Relaxed surfaces of MgRhBi2 (P-3m1)

Miller indices refer to the conventional cell with roughly a = 4.5 Å, c = 5.5 Å. A slab's termination, or an adsorbate's site, needn't be the most stable one. Unless it was free, the lattice is the bulk crystal's, which may come from another functional.

A (10-10) slab (8 Bi, 4 Mg and 4 Rh atoms), relaxed in r2SCAN:
16
Lattice="4.469 0 0 0 5.5404 0 0 0 28.6511" pbc="T T F"
Bi 0 3.634 7.321
Mg 2.235 0.065 8.335
Rh 2.235 2.833 8.607
Bi 0 1.623 9.808
Bi 2.235 3.932 11.114
Mg 0 0.015 12.437
Rh 0 2.806 12.389
Bi 2.235 1.654 13.653
Bi 0 3.887 14.998
Mg 2.235 5.525 16.215
Rh 2.235 2.735 16.262
Bi 0 1.608 17.537
Bi 2.235 3.917 18.843
Rh 0 2.707 20.044
Mg 0 5.475 20.316
Bi 2.235 1.906 21.33

A (0001) slab (12 Bi, 6 Mg and 6 Rh atoms), relaxed in r2SCAN:
24
Lattice="4.469 0 0 0 7.7406 0 0 0 31.0813" pbc="T T F"
Mg 0 0.084 7.476
Bi 0 2.729 8.792
Bi 2.235 6.341 8.789
Rh 0 7.731 10.048
Rh 2.235 3.849 10.052
Bi 2.235 1.262 10.997
Bi 0 5.173 11.161
Mg 0 0.045 12.777
Mg 2.235 3.826 12.758
Bi 0 2.597 14.423
Bi 2.235 6.437 14.402
Rh 2.235 3.871 15.548
Rh 0 7.739 15.533
Bi 2.235 1.273 16.658
Bi 0 5.174 16.679
Mg 0 0.044 18.324
Mg 2.235 3.825 18.305
Bi 2.235 6.438 19.92
Bi 0 2.608 20.085
Rh 0 0.021 21.029
Rh 2.235 3.88 21.033
Bi 2.235 1.142 22.29
Bi 0 5.27 22.293
Mg 2.235 3.786 23.606

A (10-11) slab (20 Bi, 10 Mg and 10 Rh atoms), relaxed in r2SCAN:
40
Lattice="7.1182 0 0 -2.8058 8.4863 0 0 0 30.3242" pbc="T T F"
Mg 4.102 8.41 7.97
Bi 1.356 7.534 8.058
Bi 2.933 3.292 8.53
Rh 2.116 0.691 8.933
Rh 0.877 5.012 9.054
Bi -0.132 2.506 9.213
Bi -1.467 6.337 9.194
Mg 4.419 1.258 10.261
Mg 2.936 5.88 10.298
Bi 1.571 0.529 11.536
Bi 0.253 4.783 11.7
Rh -0.641 2.141 11.985
Rh -2.031 6.387 11.972
Bi 4.186 3.736 12.299
Bi 2.809 7.987 12.449
Mg 1.534 2.805 13.602
Mg 0.095 7.146 13.592
Bi 5.933 1.985 14.723
Bi 4.555 6.191 14.746
Rh 3.652 3.555 15.137
Rh 2.271 7.817 15.187
Bi 2.795 0.901 15.601
Bi 1.368 5.181 15.578
Mg 0.076 0.081 16.722
Mg -1.29 4.226 16.732
Bi 3.114 3.385 17.875
Bi 1.736 7.636 18.025
Rh 2.251 0.745 18.339
Rh 0.835 4.986 18.352
Bi -1.448 6.589 18.624
Bi 0.039 2.357 18.788
Mg 2.987 5.493 20.026
Mg 4.309 1.628 20.063
Bi 1.742 0.38 21.111
Bi 0.271 5.035 21.13
Rh -2.073 6.36 21.27
Rh -0.505 2.195 21.391
Bi 2.989 8.08 21.794
Bi 4.567 3.838 22.266
Mg 1.821 2.963 22.354

A (20-21) slab (28 Bi, 14 Mg and 14 Rh atoms), relaxed in r2SCAN with the first 18 atoms held:
56
Lattice="8.9381 0 0 2.2345 11.7374 0 0 0 27.2485" pbc="T T F"
Rh 2.235 1.339 11.797
Rh 6.704 1.339 11.797
Bi 2.235 11.585 12.643
Bi 6.704 11.585 12.643
Mg 2.235 3.954 12.711
Mg 6.704 3.954 12.711
Bi 4.469 8.061 12.779
Bi 8.938 8.061 12.779
Rh 2.235 6.57 13.624
Rh 6.704 6.57 13.624
Bi 4.469 5.078 14.47
Bi 8.938 5.078 14.47
Mg 2.235 9.185 14.538
Mg 6.704 9.185 14.538
Bi 2.235 1.554 14.606
Bi 6.704 1.554 14.606
Rh 4.469 0.063 15.451
Rh 8.938 0.063 15.451
Bi 2.179 3.937 7.287
Bi 6.761 3.962 7.33
Mg 8.936 0.033 8.067
Rh 8.938 2.673 8.3
Rh 4.468 3.032 8.349
Mg 4.442 5.565 8.813
Bi 2.234 8.937 8.807
Bi 2.489 1.216 8.909
Bi 6.448 1.215 8.922
Mg 8.966 5.383 8.937
Bi 6.707 9.062 9.032
Rh 4.461 7.898 10.057
Rh 8.954 7.873 10.066
Mg 4.404 10.494 10.696
Mg 9.007 10.48 10.701
Bi 2.241 6.327 10.83
Bi 6.704 6.358 10.783
Bi 8.943 2.757 10.958
Bi 4.463 2.896 11.068
Bi 4.475 10.244 16.18
Bi 8.934 10.382 16.291
Bi 6.697 6.812 16.419
Mg 8.87 2.659 16.548
Bi 2.234 6.781 16.465
Mg 4.534 2.645 16.553
Rh 4.478 5.241 17.191
Rh 8.922 5.267 17.183
Bi 2.231 4.077 18.217
Bi 0.256 0.187 18.327
Bi 4.214 0.186 18.339
Mg 8.91 7.756 18.312
Bi 6.704 4.202 18.441
Mg 4.496 7.574 18.436
Rh 4.47 10.107 18.9
Rh 8.938 10.467 18.949
Mg 6.705 1.369 19.181
Bi 2.177 9.178 19.919
Bi 6.759 9.202 19.962
